Relaxed structures: Hf4PtCu

In Hf4PtCu, a fraction x of the Hf atoms was replaced by Zr. Every composition used one cell of 12 atoms with 8 of these sites, and the atoms and the lattice relaxed.

Hf4PtCu (P2/m), relaxed in r2SCAN (VASP):
{"group": "P2/m", "cell": {"a": 4.523, "b": 4.532, "c": 5.973, "beta": 112.25}, "sites": [["Cu", "1e", 0.5, 0.5, 0], ["Hf", "2m", 0.3445, 0, 0.6891], ["Hf", "2n", 0.1575, 0.5, 0.3153], ["Pt", "1a", 0, 0, 0]]}

Hf4PtCu (P2/m), relaxed in PBEsol (VASP):
{"group": "P2/m", "cell": {"a": 4.503, "b": 4.508, "c": 5.905, "beta": 112.41}, "sites": [["Cu", "1e", 0.5, 0.5, 0], ["Hf", "2m", 0.3442, 0, 0.6885], ["Hf", "2n", 0.1578, 0.5, 0.3152], ["Pt", "1a", 0, 0, 0]]}

Hf5Zr3Pt2Cu2 (Cm), relaxed in PBEsol (VASP):
{"group": "Cm", "cell": {"a": 9.065, "b": 9.079, "c": 5.915, "beta": 112.54}, "sites": [["Cu", "4b", 0.2494, 0.2526, 0.9979], ["Hf", "2a", 0.1728, 0.5, 0.6911], ["Hf", "2a", 0.3272, 0.5, 0.3119], ["Hf", "2a", 0.3283, 0, 0.3105], ["Hf", "4b", 0.4219, 0.25, 0.6875], ["Pt", "2a", 0.0034, 0.5, 0.9944], ["Pt", "2a", 0.4954, 0.5, 0.9995], ["Zr", "2a", 0.1728, 0, 0.6911], ["Zr", "4b", 0.0787, 0.2506, 0.3154]]}

Hf2Zr2PtCu (Pm), relaxed in r2SCAN (VASP):
{"group": "Pm", "cell": {"a": 4.574, "b": 4.577, "c": 5.989, "beta": 112.44}, "sites": [["Cu", "1b", 0.4999, 0.5, 0.9997], ["Hf", "1a", 0.6543, 0, 0.3086], ["Hf", "1b", 0.843, 0.5, 0.6862], ["Pt", "1a", 0.0008, 0, 0.0021], ["Zr", "1a", 0.3451, 0, 0.6902], ["Zr", "1b", 0.1568, 0.5, 0.3132]]}

Hf2Zr2PtCu (Pm), relaxed in PBEsol (VASP):
{"group": "Pm", "cell": {"a": 4.547, "b": 4.553, "c": 5.907, "beta": 112.62}, "sites": [["Cu", "1b", 0.4994, 0.5, 0.9992], ["Hf", "1a", 0.6546, 0, 0.3092], ["Hf", "1b", 0.8436, 0.5, 0.6869], ["Pt", "1a", 0.0016, 0, 0.0025], ["Zr", "1a", 0.3445, 0, 0.689], ["Zr", "1b", 0.1564, 0.5, 0.3133]]}

HfZr7Pt2Cu2 (Cm), relaxed in PBEsol (VASP):
{"group": "Cm", "cell": {"a": 9.179, "b": 9.213, "c": 5.86, "beta": 112.76}, "sites": [["Cu", "2a", 0.0187, 0.5, 0.0162], ["Cu", "2a", 0.4806, 0.5, 0.9793], ["Hf", "2a", 0.1649, 0.5, 0.6764], ["Pt", "4b", 0.2486, 0.2688, 0.996], ["Zr", "2a", 0.1792, 0, 0.7045], ["Zr", "2a", 0.3227, 0, 0.2996], ["Zr", "2a", 0.3355, 0.5, 0.327], ["Zr", "4b", 0.078, 0.2471, 0.3098], ["Zr", "4b", 0.4226, 0.2465, 0.6927]]}

Zr4PtCu (P2/m), relaxed in r2SCAN (VASP):
{"group": "P2/m", "cell": {"a": 4.632, "b": 4.634, "c": 5.983, "beta": 112.77}, "sites": [["Cu", "1e", 0.5, 0.5, 0], ["Pt", "1a", 0, 0, 0], ["Zr", "2m", 0.346, 0, 0.692], ["Zr", "2n", 0.1556, 0.5, 0.3115]]}

Zr4PtCu (P2/m), relaxed in PBEsol (VASP):
{"group": "P2/m", "cell": {"a": 4.604, "b": 4.608, "c": 5.881, "beta": 113.02}, "sites": [["Cu", "1e", 0.5, 0.5, 0], ["Pt", "1a", 0, 0, 0], ["Zr", "2m", 0.3456, 0, 0.6912], ["Zr", "2n", 0.1553, 0.5, 0.3108]]}
